Relaxed structures from a DFT study of interstitial Mo in HfO2 (P21/c)

They can include metastable forms and reference structures, such as a clean host or a free molecule. Learned potentials proposed many of the starting structures, and made any amorphous part.

A periodic cell (Hf48MoO96, charge +2, net moment 2 μB), relaxed in HSE06:
145
Lattice="-4.2463 10.3485 -5.2284 4.2463 10.3485 5.2284 11.134 -5.1742 -5.2284" pbc="T T T"
Hf 7.779 7.549 -8.927
O 6.204 6.439 -7.942
O 6.694 3.934 -7.734
O 6.688 9.113 -7.74
O 8.518 1.724 -7.033
O 3.378 6.922 -6.997
O 8.523 6.894 -7.044
Hf 5.132 2.816 -6.756
Hf -0.02 7.968 -6.744
Hf 5.118 7.984 -6.748
Hf 7.33 0.233 -6.295
Hf 2.214 5.389 -6.302
Hf 7.354 5.394 -6.305
Hf 2.208 10.56 -6.302
Hf 7.344 10.569 -6.321
O 9.052 -0.849 -6.012
O 3.948 4.312 -6.037
O 9.082 4.314 -6.022
O -1.216 9.468 -6.034
O 3.943 9.507 -6.047
O 9.06 9.486 -6.033
O 10.863 -3.843 -5.323
O 10.9 1.329 -5.337
O 5.771 1.357 -5.325
O 0.633 6.5 -5.321
O 5.777 6.506 -5.335
O 10.921 6.519 -5.325
O 0.614 11.669 -5.347
O 5.774 11.69 -5.345
O 10.909 11.663 -5.339
O 6.273 3.854 -5.11
O 1.111 9.016 -5.122
O 6.255 9.023 -5.135
O 8.087 0.897 -4.408
O 2.944 6.015 -4.41
O 8.103 6.055 -4.423
O -2.195 11.209 -4.434
O 2.94 11.211 -4.42
O 8.082 11.242 -4.437
Hf 4.679 4.963 -4.154
Hf 9.831 4.994 -4.153
Hf -0.467 10.128 -4.151
Hf 4.674 10.133 -4.155
Hf 9.793 -0.207 -4.132
Hf 9.779 10.158 -4.141
Hf 9.807 15.322 -4.103
Hf 12.025 2.332 -3.741
Hf 6.913 2.395 -3.695
Hf 1.769 7.538 -3.708
Hf 6.907 7.555 -3.713
Hf 11.962 7.65 -3.697
Hf 1.755 12.707 -3.7
Hf 6.902 12.728 -3.691
Hf 12.038 12.715 -3.691
O 3.509 8.601 -3.46
O 8.616 -1.707 -3.406
O 3.493 3.424 -3.444
O 8.704 3.467 -3.39
O -1.636 8.629 -3.413
O 8.616 8.65 -3.418
O -1.63 13.799 -3.424
O 3.474 13.791 -3.405
O 8.618 13.823 -3.418
O 5.343 1.261 -2.725
O 10.466 1.292 -2.723
O 0.2 6.41 -2.717
O 5.337 6.422 -2.74
O 10.412 6.464 -2.682
O 0.193 11.589 -2.722
O 5.339 11.607 -2.737
O 10.452 11.618 -2.724
O 5.316 16.771 -2.683
O 5.796 -1.248 -2.488
O 0.667 3.882 -2.505
O 5.791 3.913 -2.504
O 11.18 4.027 -2.538
O 0.684 9.083 -2.515
O 5.818 9.1 -2.545
O 10.929 9.115 -2.508
O 0.682 14.253 -2.504
O 5.795 14.264 -2.491
O 2.43 1.707 -1.838
O 12.799 1.715 -1.839
O 7.641 1.75 -1.784
O 2.518 6.881 -1.822
O 7.617 6.917 -1.794
O 2.516 12.048 -1.81
O 7.66 12.081 -1.823
O 2.517 17.221 -1.81
O 12.689 6.96 -1.714
Hf 4.258 7.929 -1.588
Hf -0.891 2.842 -1.487
Hf 4.221 2.78 -1.533
Hf 9.339 2.785 -1.521
Hf -0.891 7.974 -1.529
Hf 9.338 7.996 -1.525
Hf 4.232 13.143 -1.537
Hf -0.904 13.156 -1.537
Hf 1.303 0.18 -1.075
Hf 1.341 5.381 -1.096
Hf 6.461 5.378 -1.094
Hf 1.327 10.549 -1.126
Hf 6.515 10.563 -1.146
Hf 1.355 15.714 -1.087
Hf 11.383 5.426 -0.876
O 3.094 9.476 -0.87
O 3.047 4.277 -0.82
O 8.204 4.33 -0.805
O 13.265 4.277 -0.771
O 8.22 9.528 -0.823
O 3.052 14.629 -0.791
O 4.877 6.482 -0.123
O 4.932 11.672 -0.135
O 9.905 6.574 -0.023
O 5.475 8.949 0.024
O 0.234 3.845 0.109
O 5.363 3.817 0.097
O 10.448 3.851 0.136
O 0.271 9.017 0.095
O 10.503 9.041 0.123
O 0.225 14.208 0.111
O 5.36 14.181 0.117
O 0.213 19.353 0.097
O 2.082 6.024 0.784
O 7.16 5.995 0.824
O 2.115 11.246 0.771
O 7.176 11.193 0.805
O 2.074 16.385 0.804
O 12.286 6.047 0.871
Hf 3.997 10.097 0.876
Hf 3.804 4.942 1.067
Hf 8.865 4.96 1.146
Hf 8.92 10.144 1.094
Hf 3.79 15.302 1.093
Hf 6.043 7.526 1.525
Hf 6.042 12.738 1.521
Hf 11.122 7.594 1.588
O 2.691 8.563 1.714
O 7.763 8.605 1.795
O 2.581 13.808 1.839
O 4.451 6.408 2.508
O 4.2 11.496 2.538
Mo 2.123 10.348 2.614
O 4.968 9.058 2.682
Hf 3.418 7.872 3.698

A periodic cell (Hf48MoO96, charge +1, net moment 1 μB), relaxed in HSE06:
145
Lattice="-4.2463 10.3485 -5.2284 4.2463 10.3485 5.2284 11.134 -5.1742 -5.2284" pbc="T T T"
Hf 7.775 7.547 -8.939
O 6.226 6.422 -7.952
O 6.642 3.897 -7.711
O 6.695 9.078 -7.718
O 8.551 1.602 -7.125
O 3.405 6.875 -7.056
O 8.541 6.853 -6.98
Hf 5.08 2.789 -6.75
Hf 0.007 7.957 -6.789
Hf 5.119 7.968 -6.752
Hf 2.256 10.55 -6.36
Hf 7.333 0.194 -6.316
Hf 7.253 5.334 -6.264
Hf 2.216 5.394 -6.32
Hf 7.324 10.569 -6.306
O 9.047 -0.904 -5.992
O 3.91 4.295 -6.013
O -1.239 9.407 -6.049
O 3.944 9.451 -6.013
O 9.048 9.499 -6.011
O 8.844 4.016 -5.855
O 10.853 6.484 -5.474
O 5.78 1.322 -5.361
O 10.889 -3.844 -5.336
O 10.924 1.274 -5.31
O 0.639 6.497 -5.348
O 5.743 6.502 -5.329
O 5.764 11.671 -5.327
O 10.906 11.686 -5.334
O 1.157 8.987 -5.157
O 6.186 3.837 -5.089
O 6.251 9.012 -5.108
O 8.112 0.907 -4.458
O 2.977 11.237 -4.459
O -2.126 11.307 -4.499
O 8.082 6.032 -4.435
O 2.95 6.076 -4.433
O 8.079 11.232 -4.424
Hf -0.384 10.171 -4.322
Hf 9.801 -0.225 -4.126
Hf 9.773 4.904 -4.085
Hf 4.649 4.959 -4.122
Hf 4.676 10.127 -4.133
Hf 9.791 10.15 -4.128
Hf 9.787 15.303 -4.133
Hf 6.901 2.366 -3.708
Hf 12.036 2.363 -3.685
Hf 1.777 7.541 -3.704
Hf 6.91 7.538 -3.705
Hf 12.037 7.564 -3.689
Hf 1.821 12.739 -3.735
Hf 6.89 12.721 -3.697
Hf 12.017 12.742 -3.69
O 8.61 -1.7 -3.394
O 3.462 3.481 -3.402
O 8.617 8.637 -3.417
O 3.453 8.671 -3.38
O 3.5 13.84 -3.393
O 8.593 13.819 -3.405
O -1.662 13.856 -3.378
O 8.577 3.49 -3.323
O -1.739 8.84 -3.279
O 5.344 1.258 -2.769
O 10.467 6.426 -2.762
O 0.227 11.7 -2.847
O 10.455 1.251 -2.715
O 0.204 6.434 -2.727
O 5.325 6.43 -2.725
O 5.32 11.601 -2.721
O 10.449 11.614 -2.735
O 5.338 16.786 -2.74
O 5.812 -1.256 -2.525
O 0.672 3.916 -2.494
O 5.793 3.914 -2.496
O 10.919 3.908 -2.474
O 5.799 9.08 -2.501
O 10.928 9.088 -2.504
O 0.572 9.161 -2.477
O 0.699 14.321 -2.507
O 5.808 14.273 -2.492
O 2.536 1.675 -1.853
Mo -1.14 10.446 -1.862
O 2.552 17.205 -1.863
O 7.665 1.681 -1.841
O 12.774 1.705 -1.808
O 2.516 6.874 -1.826
O 7.655 6.864 -1.832
O 12.771 6.886 -1.825
O 7.63 12.05 -1.82
O 2.552 12.062 -1.846
Hf -0.896 2.808 -1.516
Hf 4.236 2.797 -1.549
Hf 9.359 2.796 -1.497
Hf -0.902 7.827 -1.496
Hf 4.245 7.957 -1.528
Hf 9.355 7.971 -1.535
Hf 4.251 13.164 -1.518
Hf -0.864 13.28 -1.535
Hf 1.314 0.224 -1.095
Hf 1.361 5.366 -1.077
Hf 6.467 5.38 -1.089
Hf 11.593 5.389 -1.088
Hf 1.443 10.583 -1.066
Hf 6.451 10.556 -1.089
Hf 1.356 15.779 -1.085
O 3.049 4.27 -0.779
O 8.159 4.27 -0.767
O 13.297 4.294 -0.787
O 3.059 9.423 -0.753
O 8.173 9.465 -0.812
O 3.031 14.628 -0.771
O 4.939 1.323 -0.199
O 4.893 6.496 -0.116
O 10.02 6.5 -0.131
O 4.879 11.674 -0.107
O 0.245 3.827 0.126
O 5.365 3.84 0.111
O 10.489 3.845 0.124
O 0.191 8.993 0.149
O 5.371 9.016 0.117
O 10.491 9.012 0.104
O 0.24 14.2 0.118
O 5.36 14.195 0.12
O 0.233 19.38 0.121
O 2.107 6.071 0.789
O 7.215 6.065 0.776
O 12.337 6.062 0.788
O 2.079 11.246 0.802
O 7.209 11.235 0.777
O 2.133 16.498 0.757
Hf 3.809 4.973 1.087
Hf 8.927 4.969 1.083
Hf 3.811 10.121 1.111
Hf 8.918 10.134 1.069
Hf 3.792 15.311 1.08
Hf 6.03 7.545 1.516
Hf 11.154 7.549 1.517
Hf 6.015 12.712 1.523
O 7.739 8.644 1.804
O 2.591 8.662 1.841
O 2.581 13.852 1.843
O 4.449 6.458 2.501
O 4.439 11.609 2.507
O 4.921 9.096 2.726
Hf 3.349 7.978 3.708

A periodic cell (Hf48MoO96), relaxed in HSE06:
145
Lattice="-4.2463 10.3485 -5.2284 4.2463 10.3485 5.2284 11.134 -5.1742 -5.2284" pbc="T T T"
Hf 7.776 7.55 -8.937
O 6.221 6.422 -7.964
O 6.638 3.896 -7.719
O 6.689 9.082 -7.717
O 8.567 1.603 -7.126
O 3.403 6.874 -7.056
O 8.518 6.9 -6.994
Hf 5.084 2.796 -6.751
Hf 0.001 7.973 -6.779
Hf 5.124 7.958 -6.753
Hf 2.253 10.553 -6.355
Hf 7.342 0.205 -6.322
Hf 7.299 5.325 -6.271
Hf 2.207 5.396 -6.319
Hf 7.322 10.564 -6.293
O -1.25 9.415 -6.055
O 9.047 -0.906 -5.992
O 3.903 4.299 -6.02
O 3.943 9.446 -6.013
O 9.049 9.505 -6.003
O 8.829 3.966 -5.843
O 5.786 1.323 -5.366
O 10.87 6.538 -5.437
O 10.871 -3.845 -5.347
O 10.924 1.26 -5.304
O 0.635 6.505 -5.347
O 5.75 6.503 -5.33
O 5.763 11.675 -5.323
O 10.91 11.694 -5.328
O 6.178 3.836 -5.09
O 1.14 9.003 -5.149
O 6.252 9.011 -5.108
O -2.135 11.352 -4.564
O 8.114 0.906 -4.458
O 2.977 11.235 -4.458
O 8.095 6.025 -4.435
O 2.945 6.084 -4.437
O 8.072 11.226 -4.407
Hf -0.427 10.203 -4.303
Hf 9.815 4.895 -4.166
Hf 9.802 -0.226 -4.126
Hf 4.651 4.968 -4.133
Hf 4.675 10.124 -4.135
Hf 9.795 10.153 -4.127
Hf 9.787 15.306 -4.137
Hf 12.054 2.332 -3.659
Hf 6.917 2.378 -3.711
Hf 6.918 7.527 -3.713
Hf 1.763 7.554 -3.702
Hf 12.026 7.56 -3.697
Hf 1.808 12.725 -3.724
Hf 6.885 12.722 -3.693
Hf 12.031 12.749 -3.682
O 8.608 -1.704 -3.396
O 3.464 3.486 -3.412
O 8.623 8.631 -3.421
O 3.452 8.67 -3.381
O 3.492 13.831 -3.388
O 8.589 13.819 -3.408
O -1.663 13.867 -3.382
O 8.591 3.496 -3.325
O -1.746 8.847 -3.285
O 0.205 11.719 -2.859
O 5.351 1.261 -2.776
O 10.465 6.422 -2.762
O 10.458 1.243 -2.702
O 0.207 6.434 -2.724
O 5.329 6.429 -2.729
O 5.316 11.597 -2.718
O 10.454 11.617 -2.732
O 5.335 16.785 -2.737
O 5.812 -1.254 -2.522
O 0.672 3.915 -2.494
O 5.796 3.917 -2.498
O 10.93 3.905 -2.471
O 5.801 9.078 -2.505
O 10.93 9.092 -2.504
O 0.572 9.153 -2.478
O 0.703 14.323 -2.507
O 5.796 14.268 -2.489
O 2.546 1.672 -1.881
O 2.553 17.21 -1.861
O 7.668 1.683 -1.841
O 12.785 1.698 -1.775
O 2.519 6.87 -1.829
O 7.653 6.867 -1.83
O 12.761 6.895 -1.822
Mo -1.154 10.462 -1.85
O 2.525 12.042 -1.829
O 7.629 12.055 -1.817
Hf 4.239 2.798 -1.557
Hf -0.903 2.807 -1.519
Hf 9.363 2.808 -1.507
Hf -0.878 7.86 -1.469
Hf 4.245 7.959 -1.53
Hf 9.361 7.965 -1.54
Hf 4.225 13.149 -1.516
Hf -0.867 13.273 -1.535
Hf 1.308 0.235 -1.112
Hf 1.36 5.366 -1.079
Hf 6.468 5.379 -1.09
Hf 11.586 5.388 -1.099
Hf 6.454 10.554 -1.093
Hf 1.351 15.779 -1.083
Hf 1.39 10.54 -1.023
O 3.051 4.266 -0.785
O 8.156 4.269 -0.76
O 13.297 4.299 -0.792
O 8.179 9.466 -0.818
O 3.029 14.631 -0.772
O 3.061 9.41 -0.744
O 4.941 1.33 -0.205
O 4.897 6.496 -0.118
O 10.013 6.498 -0.13
O 4.881 11.67 -0.108
O 0.243 3.826 0.124
O 5.369 3.84 0.111
O 10.487 3.847 0.126
O 5.382 9.014 0.113
O 10.494 9.01 0.103
O 0.248 14.225 0.121
O 5.353 14.196 0.119
O 0.235 19.388 0.117
O 0.297 8.93 0.211
O 2.118 6.059 0.787
O 7.214 6.061 0.78
O 12.328 6.057 0.789
O 2.08 11.23 0.833
O 7.215 11.236 0.768
O 2.138 16.501 0.755
Hf 3.818 4.966 1.087
Hf 8.923 4.962 1.09
Hf 3.808 10.111 1.108
Hf 8.926 10.137 1.064
Hf 3.79 15.314 1.085
Hf 6.033 7.546 1.518
Hf 11.152 7.545 1.517
Hf 6.017 12.713 1.514
O 7.744 8.647 1.8
O 2.581 13.85 1.837
O 2.614 8.639 1.854
O 4.454 6.456 2.504
O 4.44 11.611 2.5
O 4.931 9.095 2.719
Hf 3.358 7.983 3.718

A periodic cell (Hf48MoO96, charge +2, net moment 2 μB), relaxed in DD-r2SCAN (22% exact exchange):
145
Lattice="-4.2408 10.328 -5.2028 4.2408 10.328 5.2028 11.0645 -5.164 -5.2028" pbc="T T T"
Hf 7.712 7.537 -8.884
O 6.144 6.425 -7.898
O 6.646 3.927 -7.699
O 6.638 9.095 -7.705
O 8.443 1.739 -6.98
O 8.447 6.9 -6.991
O 3.326 6.929 -6.942
Hf 5.088 2.808 -6.719
Hf -0.038 7.95 -6.709
Hf 5.074 7.964 -6.713
Hf 7.273 0.229 -6.264
Hf 2.183 5.375 -6.27
Hf 7.298 5.38 -6.275
Hf 2.179 10.538 -6.273
Hf 7.287 10.544 -6.29
O 9.002 -0.832 -5.997
O 3.924 4.325 -6.023
O 9.034 4.325 -6.009
O -1.213 9.47 -6.022
O 3.922 9.51 -6.036
O 9.011 9.486 -6.018
O 10.787 -3.835 -5.297
O 10.824 1.328 -5.306
O 5.721 1.354 -5.293
O 0.608 6.49 -5.291
O 5.727 6.495 -5.303
O 10.845 6.508 -5.294
O 0.591 11.649 -5.315
O 10.833 11.641 -5.306
O 5.725 11.669 -5.315
O 6.232 3.843 -5.089
O 1.096 8.998 -5.101
O 6.215 9.002 -5.114
O 8.021 0.874 -4.368
O 2.901 5.983 -4.368
O 8.036 6.022 -4.382
O -2.211 11.168 -4.395
O 2.899 11.167 -4.381
O 8.015 11.199 -4.394
Hf 9.734 -0.205 -4.109
Hf 4.644 4.955 -4.131
Hf 9.768 4.985 -4.129
Hf -0.475 10.112 -4.129
Hf 4.64 10.117 -4.134
Hf 9.721 10.14 -4.118
Hf 9.747 15.292 -4.079
Hf 11.953 2.328 -3.722
Hf 6.867 2.392 -3.675
Hf 1.749 7.528 -3.691
Hf 6.861 7.543 -3.695
Hf 11.893 7.638 -3.684
Hf 1.735 12.685 -3.685
Hf 6.856 12.707 -3.672
Hf 11.967 12.693 -3.673
O 3.497 8.564 -3.462
O 8.578 -1.725 -3.406
O 3.479 3.397 -3.444
O 8.66 3.441 -3.391
O -1.624 8.593 -3.413
O 8.58 8.611 -3.418
O 3.463 13.742 -3.41
O -1.62 13.753 -3.424
O 8.578 13.777 -3.41
O 5.303 1.257 -2.706
O 10.401 1.285 -2.705
O 0.185 6.397 -2.699
O 5.299 6.407 -2.722
O 10.354 6.448 -2.664
O 0.177 11.566 -2.705
O 5.3 11.582 -2.721
O 10.387 11.593 -2.704
O 5.276 16.736 -2.665
O 5.765 -1.242 -2.479
O 0.662 3.879 -2.496
O 5.761 3.908 -2.496
O 11.107 4.013 -2.52
O 0.679 9.068 -2.506
O 5.788 9.085 -2.536
O 10.874 9.099 -2.498
O 0.677 14.227 -2.497
O 5.764 14.238 -2.48
O 2.404 1.724 -1.81
O 12.72 1.726 -1.815
O 7.584 1.768 -1.757
O 2.486 6.89 -1.796
O 7.56 6.925 -1.766
O 2.486 12.044 -1.791
O 7.601 12.079 -1.791
O 2.484 17.21 -1.784
O 12.62 6.951 -1.698
Hf 4.234 7.91 -1.579
Hf -0.889 2.836 -1.48
Hf 4.196 2.772 -1.526
Hf 9.294 2.78 -1.512
Hf -0.89 7.956 -1.52
Hf 9.288 7.978 -1.515
Hf -0.903 13.127 -1.528
Hf 4.208 13.114 -1.529
Hf 1.296 0.18 -1.073
Hf 1.33 5.369 -1.092
Hf 6.425 5.364 -1.089
Hf 1.317 10.529 -1.122
Hf 6.48 10.539 -1.142
Hf 1.343 15.681 -1.083
Hf 11.321 5.413 -0.869
O 3.089 9.474 -0.882
O 3.043 4.29 -0.833
O 8.179 4.347 -0.821
O 13.201 4.269 -0.762
O 8.194 9.532 -0.838
O 3.049 14.622 -0.807
O 4.847 6.473 -0.118
O 4.905 11.653 -0.135
O 9.852 6.562 -0.018
O 5.453 8.93 0.019
O 0.239 3.836 0.105
O 5.343 3.81 0.091
O 10.399 3.84 0.137
O 0.276 9 0.096
O 10.457 9.019 0.119
O 0.231 14.179 0.105
O 5.338 14.152 0.114
O 0.219 19.312 0.093
O 2.062 5.997 0.796
O 7.11 5.961 0.84
O 7.125 11.145 0.822
O 2.104 11.224 0.763
O 2.052 16.335 0.816
O 12.216 6.018 0.884
Hf 3.983 10.08 0.87
Hf 3.79 4.936 1.063
Hf 8.825 4.953 1.144
Hf 8.88 10.128 1.091
Hf 3.776 15.277 1.089
Hf 6.016 7.514 1.516
Hf 6.011 12.713 1.514
Hf 11.071 7.582 1.581
O 2.685 8.542 1.699
O 7.744 8.567 1.767
O 2.584 13.767 1.816
O 4.43 6.394 2.5
O 4.197 11.479 2.521
Mo 2.12 10.328 2.602
O 4.95 9.045 2.665
Hf 3.411 7.854 3.685

A periodic cell (Hf48MoO96, charge +1, net moment 1 μB), relaxed in DD-r2SCAN (22% exact exchange):
145
Lattice="-4.2408 10.328 -5.2028 4.2408 10.328 5.2028 11.0645 -5.164 -5.2028" pbc="T T T"
Hf 7.71 7.534 -8.893
O 6.166 6.407 -7.907
O 6.592 3.891 -7.675
O 6.647 9.062 -7.684
O 8.478 1.612 -7.078
O 3.353 6.884 -7.002
O 8.469 6.852 -6.932
Hf -0.01 7.939 -6.757
Hf 5.037 2.78 -6.715
Hf 5.076 7.949 -6.718
Hf 7.277 0.19 -6.286
Hf 2.185 5.382 -6.289
Hf 2.227 10.527 -6.33
Hf 7.269 10.545 -6.275
Hf 7.193 5.321 -6.231
O 8.999 -0.885 -5.978
O 3.889 4.311 -6.003
O -1.236 9.407 -6.037
O 3.925 9.455 -6.003
O 9.001 9.5 -5.998
O 8.779 4.007 -5.822
O 10.776 6.472 -5.44
O 10.815 -3.834 -5.304
O 5.731 1.321 -5.331
O 10.848 1.276 -5.28
O 0.613 6.489 -5.317
O 5.692 6.492 -5.297
O 5.715 11.65 -5.295
O 10.83 11.665 -5.304
O 6.141 3.827 -5.065
O 1.145 8.968 -5.138
O 6.213 8.991 -5.088
O -2.136 11.269 -4.463
O 8.047 0.889 -4.419
O 2.906 6.044 -4.392
O 8.017 6.005 -4.397
O 2.936 11.194 -4.419
O 8.012 11.189 -4.383
Hf -0.388 10.154 -4.304
Hf 9.743 -0.221 -4.105
Hf 9.714 4.895 -4.061
Hf 4.613 4.954 -4.1
Hf 4.644 10.11 -4.113
Hf 9.733 10.133 -4.108
Hf 9.73 15.275 -4.112
Hf 6.855 2.366 -3.689
Hf 11.964 2.362 -3.668
Hf 1.753 7.532 -3.683
Hf 6.864 7.527 -3.686
Hf 11.964 7.551 -3.674
Hf 1.802 12.719 -3.72
Hf 6.844 12.699 -3.678
Hf 11.945 12.718 -3.673
O 8.573 -1.717 -3.395
O 3.45 3.453 -3.405
O 3.442 8.632 -3.383
O 8.58 8.6 -3.418
O -1.652 13.813 -3.375
O 3.491 13.792 -3.396
O 8.557 13.77 -3.407
O 8.538 3.467 -3.313
O -1.73 8.804 -3.278
O 5.304 1.255 -2.752
O 0.22 11.68 -2.832
O 10.389 1.248 -2.696
O 0.188 6.417 -2.709
O 5.285 6.416 -2.707
O 10.401 6.412 -2.743
O 5.28 11.575 -2.702
O 10.383 11.589 -2.716
O 5.299 16.751 -2.722
O 5.783 -1.25 -2.518
O 0.667 3.909 -2.487
O 5.764 3.91 -2.487
O 10.867 3.902 -2.467
O 0.573 9.14 -2.475
O 5.771 9.064 -2.493
O 10.875 9.073 -2.497
O 5.78 14.247 -2.485
O 0.697 14.294 -2.501
Mo -1.149 10.426 -1.86
O 2.506 1.691 -1.828
O 7.607 1.7 -1.811
O 12.692 1.722 -1.782
O 2.483 6.882 -1.798
O 7.599 6.871 -1.805
O 12.69 6.89 -1.802
O 7.571 12.049 -1.791
O 2.521 12.059 -1.819
O 2.52 17.192 -1.838
Hf -0.896 2.799 -1.508
Hf 4.213 2.79 -1.542
Hf 9.311 2.788 -1.487
Hf -0.904 7.812 -1.488
Hf 4.222 7.938 -1.52
Hf 9.308 7.953 -1.527
Hf 4.229 13.135 -1.511
Hf -0.862 13.252 -1.529
Hf 1.303 0.221 -1.09
Hf 1.348 5.353 -1.072
Hf 6.431 5.367 -1.084
Hf 11.533 5.375 -1.083
Hf 6.415 10.532 -1.084
Hf 1.43 10.56 -1.064
Hf 1.345 15.745 -1.081
O 3.045 4.282 -0.794
O 8.132 4.284 -0.779
O 13.245 4.306 -0.8
O 3.057 9.427 -0.77
O 8.146 9.468 -0.827
O 3.029 14.619 -0.786
O 4.913 1.325 -0.196
O 4.863 6.486 -0.111
O 9.965 6.49 -0.126
O 4.849 11.654 -0.101
O 0.251 3.819 0.121
O 5.345 3.832 0.105
O 10.447 3.835 0.118
O 0.197 8.977 0.141
O 5.351 8.996 0.111
O 10.447 8.991 0.099
O 0.247 14.17 0.111
O 5.342 14.165 0.114
O 0.239 19.341 0.116
O 2.085 6.041 0.802
O 7.168 6.032 0.792
O 12.265 6.029 0.803
O 2.058 11.205 0.81
O 7.162 11.192 0.791
O 2.112 16.448 0.767
Hf 3.795 4.967 1.081
Hf 8.889 4.963 1.079
Hf 3.797 10.105 1.104
Hf 8.88 10.118 1.063
Hf 3.779 15.284 1.075
Hf 6.003 7.534 1.508
Hf 11.103 7.537 1.509
Hf 5.988 12.69 1.515
O 2.597 8.627 1.814
O 7.722 8.607 1.775
O 2.587 13.805 1.816
O 4.428 6.443 2.494
O 4.418 11.583 2.5
O 4.912 9.08 2.708
Hf 3.345 7.96 3.69

A periodic cell (Hf48MoO96), relaxed in DD-r2SCAN (22% exact exchange):
145
Lattice="-4.2408 10.328 -5.2028 4.2408 10.328 5.2028 11.0645 -5.164 -5.2028" pbc="T T T"
Hf 7.711 7.538 -8.892
O 6.163 6.407 -7.918
O 6.589 3.889 -7.682
O 6.641 9.067 -7.683
O 8.497 1.609 -7.082
O 3.352 6.882 -7.004
O 8.449 6.897 -6.946
Hf 5.04 2.788 -6.716
Hf 5.081 7.94 -6.719
Hf -0.016 7.955 -6.747
Hf 7.287 0.201 -6.291
Hf 2.176 5.384 -6.288
Hf 2.223 10.531 -6.325
Hf 7.267 10.54 -6.263
Hf 7.241 5.311 -6.238
O 8.997 -0.888 -5.976
O 3.881 4.313 -6.01
O -1.248 9.414 -6.041
O 3.923 9.449 -6.002
O 9.002 9.506 -5.99
O 8.764 3.952 -5.808
O 10.796 6.529 -5.404
O 10.796 -3.835 -5.315
O 5.737 1.323 -5.336
O 10.849 1.261 -5.274
O 0.61 6.497 -5.316
O 5.702 6.493 -5.299
O 5.714 11.654 -5.291
O 10.834 11.673 -5.297
O 6.133 3.826 -5.066
O 1.127 8.985 -5.129
O 6.214 8.99 -5.087
O -2.145 11.317 -4.531
O 8.051 0.891 -4.42
O 8.033 5.999 -4.399
O 2.903 6.053 -4.398
O 2.938 11.194 -4.42
O 8.005 11.183 -4.367
Hf -0.432 10.186 -4.283
Hf 9.745 -0.222 -4.105
Hf 9.755 4.885 -4.141
Hf 4.615 4.963 -4.111
Hf 4.643 10.107 -4.114
Hf 9.736 10.137 -4.105
Hf 9.729 15.279 -4.115
Hf 6.871 2.379 -3.692
Hf 1.739 7.545 -3.682
Hf 6.873 7.516 -3.695
Hf 11.953 7.548 -3.682
Hf 1.79 12.705 -3.709
Hf 6.84 12.701 -3.675
Hf 11.959 12.725 -3.666
Hf 11.983 2.332 -3.642
O 8.571 -1.72 -3.396
O 3.451 3.46 -3.414
O 3.441 8.633 -3.382
O 8.586 8.595 -3.422
O -1.653 13.825 -3.378
O 3.482 13.785 -3.388
O 8.553 13.771 -3.41
O 8.549 3.477 -3.312
O -1.737 8.814 -3.281
O 5.312 1.258 -2.759
O 0.199 11.697 -2.841
O 10.392 1.24 -2.684
O 0.192 6.417 -2.707
O 5.29 6.414 -2.711
O 10.4 6.407 -2.744
O 5.277 11.572 -2.7
O 10.388 11.592 -2.713
O 5.296 16.751 -2.719
O 5.783 -1.248 -2.515
O 0.669 3.907 -2.487
O 5.766 3.912 -2.489
O 10.877 3.898 -2.465
O 0.574 9.131 -2.473
O 5.773 9.062 -2.497
O 10.876 9.076 -2.498
O 5.769 14.243 -2.482
O 0.7 14.296 -2.501
O 2.516 1.687 -1.858
O 7.612 1.7 -1.813
O 2.488 6.876 -1.802
O 7.598 6.873 -1.804
O 12.681 6.898 -1.798
Mo -1.162 10.44 -1.843
O 2.497 12.038 -1.804
O 7.571 12.053 -1.789
O 2.522 17.196 -1.837
O 12.703 1.715 -1.749
Hf -0.902 2.798 -1.512
Hf 4.216 2.79 -1.55
Hf 9.315 2.8 -1.496
Hf -0.879 7.844 -1.461
Hf 4.22 7.941 -1.522
Hf 9.314 7.947 -1.532
Hf 4.204 13.121 -1.509
Hf -0.864 13.247 -1.528
Hf 1.297 0.233 -1.107
Hf 1.347 5.353 -1.075
Hf 6.432 5.367 -1.085
Hf 11.526 5.374 -1.093
Hf 6.418 10.53 -1.089
Hf 1.341 15.746 -1.079
Hf 1.378 10.52 -1.022
O 3.047 4.276 -0.798
O 8.128 4.281 -0.77
O 13.245 4.311 -0.805
O 3.057 9.413 -0.759
O 8.152 9.468 -0.834
O 3.027 14.621 -0.786
O 4.914 1.333 -0.201
O 4.867 6.487 -0.113
O 9.959 6.488 -0.124
O 4.851 11.65 -0.103
O 0.25 3.818 0.119
O 5.349 3.832 0.106
O 10.444 3.838 0.121
O 5.361 8.995 0.107
O 10.45 8.99 0.098
O 0.255 14.198 0.115
O 5.335 14.168 0.113
O 0.242 19.349 0.113
O 0.301 8.912 0.202
O 2.097 6.03 0.799
O 7.168 6.031 0.794
O 12.258 6.026 0.803
O 2.059 11.19 0.841
O 7.169 11.195 0.78
O 2.119 16.453 0.762
Hf 3.805 4.96 1.081
Hf 8.885 4.958 1.086
Hf 3.793 10.095 1.101
Hf 8.888 10.121 1.058
Hf 3.777 15.287 1.08
Hf 6.006 7.536 1.509
Hf 11.102 7.534 1.509
Hf 5.991 12.691 1.505
O 2.62 8.605 1.828
O 7.726 8.611 1.773
O 2.586 13.806 1.811
O 4.433 6.441 2.496
O 4.418 11.586 2.492
O 4.921 9.079 2.702
Hf 3.354 7.965 3.7
